Relaxed structures: P63/mmc V2AlC(0001) on Pbca ZnAs(100)

15 cells of V2AlC(0001) on 2 of ZnAs(100), with [7-2-50] along [011]; the film is strained by +0.7% and +0.2% in the plane and −0.3% along its normal. The learned potential PET-MAD placed the film on the substrate, for up to three pairs of terminations. DFT then relaxed up to 6 Å on each side of the interface, with the rest of the substrate held and the rest of the film rigid, and the same atoms of each slab alone.

The interface (30 Al, 64 As, 30 C, 60 V and 64 Zn atoms), relaxed in r2SCAN+rVV10:
248
Lattice="7.2148 7.5307 0 -7.2148 7.5307 0 0 0 48" pbc="T T F"
As -0.565 0.799 6.87
As -3.038 4.56 6.865
As 4.177 4.56 6.865
As -0.565 8.33 6.87
Zn 0.923 2.309 7.969
Zn -4.521 6.079 7.961
Zn 2.693 6.079 7.961
Zn 0.923 9.84 7.969
Zn -1.099 4.926 8.27
Zn -2.499 8.694 8.28
Zn 4.716 8.694 8.28
Zn -1.099 12.456 8.27
As 0.463 6.848 8.542
As -4.061 10.615 8.542
As 3.153 10.615 8.542
As 0.463 14.379 8.542
As -0.515 3.058 9.926
As -3.086 6.817 9.925
As 4.129 6.817 9.925
As -0.515 10.589 9.926
Zn -4.432 4.752 10.549
Zn 2.783 4.752 10.549
Zn 0.83 0.99 10.552
Zn 0.83 8.521 10.552
Zn -0.83 6.522 10.88
Zn -2.771 10.288 10.882
Zn 4.444 10.288 10.882
Zn -0.83 14.053 10.88
As 0.539 4.55 11.515
As -4.14 8.314 11.516
As 3.075 8.314 11.516
As 0.539 12.081 11.515
As -0.534 0.765 12.755
As -3.074 4.53 12.755
As 4.141 4.53 12.755
As -0.534 8.295 12.755
Zn 0.836 2.761 13.312
Zn -4.444 6.526 13.312
Zn 2.771 6.526 13.312
Zn 0.836 10.291 13.312
Zn -0.836 4.77 13.752
Zn -2.771 8.535 13.752
Zn 4.444 8.535 13.752
Zn -0.836 12.301 13.752
As 0.534 6.766 14.309
As -4.141 10.531 14.309
As 3.073 10.531 14.309
As 0.534 14.297 14.309
As -0.534 3.001 15.586
As -3.074 6.766 15.586
As 4.141 6.766 15.586
As -0.534 10.531 15.586
Zn 0.836 1.005 16.143
Zn -4.444 4.77 16.143
Zn 2.771 4.77 16.143
Zn 0.836 8.535 16.143
Zn -0.836 6.526 16.583
Zn -2.771 10.291 16.583
Zn 4.444 10.291 16.583
Zn -0.836 14.057 16.583
As 0.534 4.53 17.14
As -4.141 8.295 17.14
As 3.073 8.295 17.14
As 0.534 12.061 17.14
As -0.534 0.765 18.416
As -3.074 4.53 18.416
As 4.141 4.53 18.416
As -0.534 8.295 18.416
Zn 0.836 2.761 18.973
Zn -4.444 6.526 18.973
Zn 2.771 6.526 18.973
Zn 0.836 10.291 18.973
Zn -0.836 4.77 19.413
Zn -2.771 8.535 19.413
Zn 4.444 8.535 19.413
Zn -0.836 12.301 19.413
As 0.534 6.766 19.97
As -4.141 10.531 19.97
As 3.073 10.531 19.97
As 0.534 14.297 19.97
As -0.534 3.001 21.247
As -3.074 6.766 21.247
As 4.141 6.766 21.247
As -0.534 10.531 21.247
Zn 0.836 1.005 21.803
Zn -4.444 4.77 21.803
Zn 2.771 4.77 21.803
Zn 0.836 8.535 21.803
Zn -0.836 6.526 22.244
Zn -2.771 10.291 22.244
Zn 4.444 10.291 22.244
Zn -0.836 14.057 22.244
As 0.534 4.53 22.801
As -4.141 8.295 22.801
As 3.073 8.295 22.801
As 0.534 12.061 22.801
As -3.208 4.497 24.044
As -0.502 0.743 24.103
As 4.136 4.47 24.158
As -0.493 8.352 24.188
Zn 2.693 6.444 24.426
Zn 0.962 2.746 24.575
Zn -4.559 6.559 24.628
Zn 0.941 10.301 24.575
Zn -0.955 5.025 24.882
Zn 4.509 8.835 24.893
Zn -0.919 12.534 24.974
Zn -2.749 8.515 25.225
As 0.635 6.731 25.629
As 3.052 10.519 25.727
As 0.462 14.281 25.725
As -4.14 10.553 25.809
As -0.639 3.158 26.418
As -3.111 6.425 26.701
Zn -3.358 4.042 27.93
Zn 1.234 7.262 28.002
Zn -0.207 14.809 28.049
Zn 1.023 2.21 28.147
Zn 2.693 4.422 28.063
Zn -1.486 7.374 28.149
Zn -2.994 9.773 28.098
Zn -1.749 1.967 28.189
As 3.886 7.459 28.15
As -0.111 9.607 28.151
As -1.768 12.296 28.211
As -0.224 4.701 28.341
As -4.685 7.463 28.278
As 1.361 12.187 28.292
V 5.526 6.398 30.134
V -0.215 11.418 30.116
V -1.69 3.875 30.187
V 1.225 3.896 30.199
V -5.971 6.398 30.174
V -3.112 6.425 30.21
V -0.215 6.369 30.209
V 2.659 6.441 30.172
V -1.638 8.923 30.208
V 1.207 8.903 30.186
V 4.063 8.934 30.211
V -4.538 8.957 30.199
V -3.094 11.431 30.201
V 2.671 11.419 30.238
V -0.227 1.345 30.264
C -0.226 3.049 31.3
C 2.67 3.075 31.323
C -4.55 5.566 31.3
C -1.661 5.555 31.299
C 1.223 5.564 31.306
C 4.102 5.577 31.278
C -5.985 8.078 31.315
C -3.105 8.08 31.296
C -0.211 8.07 31.294
C 2.661 8.067 31.315
C 5.52 8.072 31.295
C -1.656 10.596 31.295
C 1.213 10.582 31.292
C -0.231 13.097 31.27
C 4.102 10.58 31.351
V -1.665 2.224 32.43
V 1.226 2.232 32.432
V -3.102 4.735 32.422
V -0.222 4.726 32.427
V 2.667 4.738 32.416
V -4.555 7.244 32.422
V -1.666 7.238 32.408
V 1.224 7.235 32.417
V 4.106 7.228 32.416
V -3.11 9.744 32.42
V 2.655 9.737 32.427
V -0.225 9.766 32.413
V -1.665 12.265 32.401
V 1.209 12.26 32.408
V -0.23 14.757 32.412
Al -0.224 1.377 34.57
Al -1.667 3.887 34.57
Al 1.219 3.887 34.57
Al -5.995 6.397 34.57
Al -3.11 6.397 34.57
Al -0.224 6.397 34.57
Al 2.662 6.397 34.57
Al 5.548 6.397 34.57
Al -4.553 8.908 34.57
Al -1.667 8.908 34.57
Al 1.219 8.908 34.57
Al 4.105 8.908 34.57
Al -3.11 11.418 34.57
Al -0.224 11.418 34.57
Al 2.662 11.418 34.57
V -1.665 2.216 36.713
V 1.221 2.216 36.713
V -3.108 4.726 36.713
V -0.222 4.726 36.713
V 2.664 4.726 36.713
V -4.551 7.236 36.713
V -1.665 7.236 36.713
V 1.221 7.236 36.713
V 4.107 7.236 36.713
V -3.108 9.746 36.713
V -0.222 9.746 36.713
V 2.664 9.746 36.713
V -1.665 12.256 36.713
V 1.221 12.256 36.713
V -0.222 14.767 36.713
C -0.222 3.052 37.841
C 2.664 3.052 37.841
C -4.551 5.562 37.841
C -1.665 5.562 37.841
C 1.221 5.562 37.841
C 4.107 5.562 37.841
C -5.993 8.072 37.841
C -3.107 8.072 37.841
C -0.222 8.072 37.841
C 2.664 8.072 37.841
C 5.55 8.072 37.841
C -1.665 10.582 37.841
C 1.221 10.582 37.841
C 4.107 10.582 37.841
C -0.222 13.093 37.841
V -0.221 1.379 38.958
V -1.664 3.889 38.958
V 1.222 3.889 38.958
V -5.993 6.399 38.958
V -3.107 6.399 38.958
V -0.221 6.399 38.958
V 2.665 6.399 38.958
V 5.551 6.399 38.958
V -4.55 8.909 38.958
V -1.664 8.909 38.958
V 1.222 8.909 38.958
V 4.108 8.909 38.958
V -3.107 11.42 38.958
V -0.221 11.42 38.958
V 2.665 11.42 38.958
Al -1.661 2.211 41.16
Al 1.225 2.211 41.16
Al -3.104 4.721 41.16
Al -0.218 4.721 41.16
Al 2.668 4.721 41.16
Al -4.547 7.232 41.16
Al -1.661 7.232 41.16
Al 1.225 7.232 41.16
Al 4.111 7.232 41.16
Al -3.104 9.742 41.16
Al -0.218 9.742 41.16
Al 2.668 9.742 41.16
Al -1.661 12.252 41.16
Al 1.225 12.252 41.16
Al -0.218 14.762 41.16

The strained slab of P63/mmc V2AlC(0001) alone (30 Al, 30 C and 60 V atoms), relaxed in r2SCAN+rVV10:
120
Lattice="7.2148 7.5307 0 -7.2148 7.5307 0 0 0 24" pbc="T T F"
V -0.226 1.385 6.533
V -1.669 3.895 6.533
V 1.217 3.895 6.533
V -5.998 6.405 6.533
V -3.112 6.405 6.533
V -0.226 6.405 6.533
V 2.66 6.405 6.533
V 5.546 6.405 6.533
V -4.555 8.915 6.533
V -1.669 8.915 6.533
V 1.217 8.915 6.533
V 4.103 8.915 6.533
V -3.112 11.426 6.533
V -0.226 11.426 6.533
V 2.66 11.426 6.533
C -0.226 3.062 7.57
C 2.66 3.062 7.57
C -4.555 5.572 7.57
C -1.669 5.572 7.57
C 1.217 5.572 7.57
C 4.103 5.572 7.57
C -5.998 8.082 7.57
C -3.112 8.082 7.57
C -0.226 8.082 7.57
C 2.66 8.082 7.57
C 5.546 8.082 7.57
C -1.669 10.592 7.57
C 1.217 10.592 7.57
C 4.103 10.592 7.57
C -0.226 13.103 7.57
V -1.669 2.229 8.713
V 1.217 2.229 8.713
V -3.112 4.739 8.713
V -0.226 4.739 8.713
V 2.66 4.739 8.713
V -4.555 7.249 8.713
V -1.669 7.249 8.713
V 1.217 7.249 8.713
V 4.103 7.249 8.713
V -3.112 9.76 8.713
V -0.226 9.76 8.713
V 2.66 9.76 8.713
V -1.669 12.27 8.713
V 1.217 12.27 8.713
V -0.226 14.78 8.713
Al -0.226 1.385 10.873
Al -1.669 3.895 10.873
Al 1.217 3.895 10.873
Al -5.998 6.406 10.873
Al -3.112 6.406 10.873
Al -0.226 6.406 10.873
Al 2.66 6.406 10.873
Al 5.545 6.406 10.873
Al -4.555 8.916 10.873
Al -1.669 8.916 10.873
Al 1.217 8.916 10.873
Al 4.103 8.916 10.873
Al -3.112 11.426 10.873
Al -0.226 11.426 10.873
Al 2.66 11.426 10.873
V -1.667 2.224 13.016
V 1.218 2.224 13.016
V -3.11 4.734 13.016
V -0.225 4.734 13.016
V 2.661 4.734 13.016
V -4.553 7.244 13.016
V -1.668 7.244 13.016
V 1.218 7.244 13.016
V 4.104 7.244 13.016
V -3.11 9.755 13.016
V -0.225 9.755 13.016
V 2.661 9.755 13.016
V -1.667 12.265 13.016
V 1.218 12.265 13.016
V -0.225 14.775 13.016
C -0.224 3.06 14.144
C 2.662 3.06 14.144
C -4.553 5.57 14.144
C -1.667 5.57 14.144
C 1.219 5.57 14.144
C 4.105 5.57 14.144
C -5.996 8.081 14.144
C -3.11 8.081 14.144
C -0.224 8.081 14.144
C 2.662 8.081 14.144
C 5.548 8.081 14.144
C -1.667 10.591 14.144
C 1.219 10.591 14.144
C 4.105 10.591 14.144
C -0.224 13.101 14.144
V -0.224 1.387 15.261
V -1.666 3.897 15.261
V 1.22 3.897 15.261
V -5.995 6.408 15.261
V -3.109 6.407 15.261
V -0.224 6.407 15.261
V 2.662 6.407 15.261
V 5.548 6.407 15.261
V -4.552 8.918 15.261
V -1.666 8.918 15.261
V 1.219 8.918 15.261
V 4.105 8.918 15.261
V -3.109 11.428 15.261
V -0.224 11.428 15.261
V 2.662 11.428 15.261
Al -1.663 2.22 17.463
Al 1.222 2.22 17.463
Al -3.106 4.73 17.463
Al -0.221 4.73 17.463
Al 2.665 4.73 17.463
Al -4.549 7.24 17.463
Al -1.663 7.24 17.463
Al 1.222 7.24 17.463
Al 4.108 7.24 17.463
Al -3.106 9.75 17.463
Al -0.221 9.75 17.463
Al 2.665 9.75 17.463
Al -1.664 12.261 17.463
Al 1.222 12.261 17.463
Al -0.221 14.771 17.463
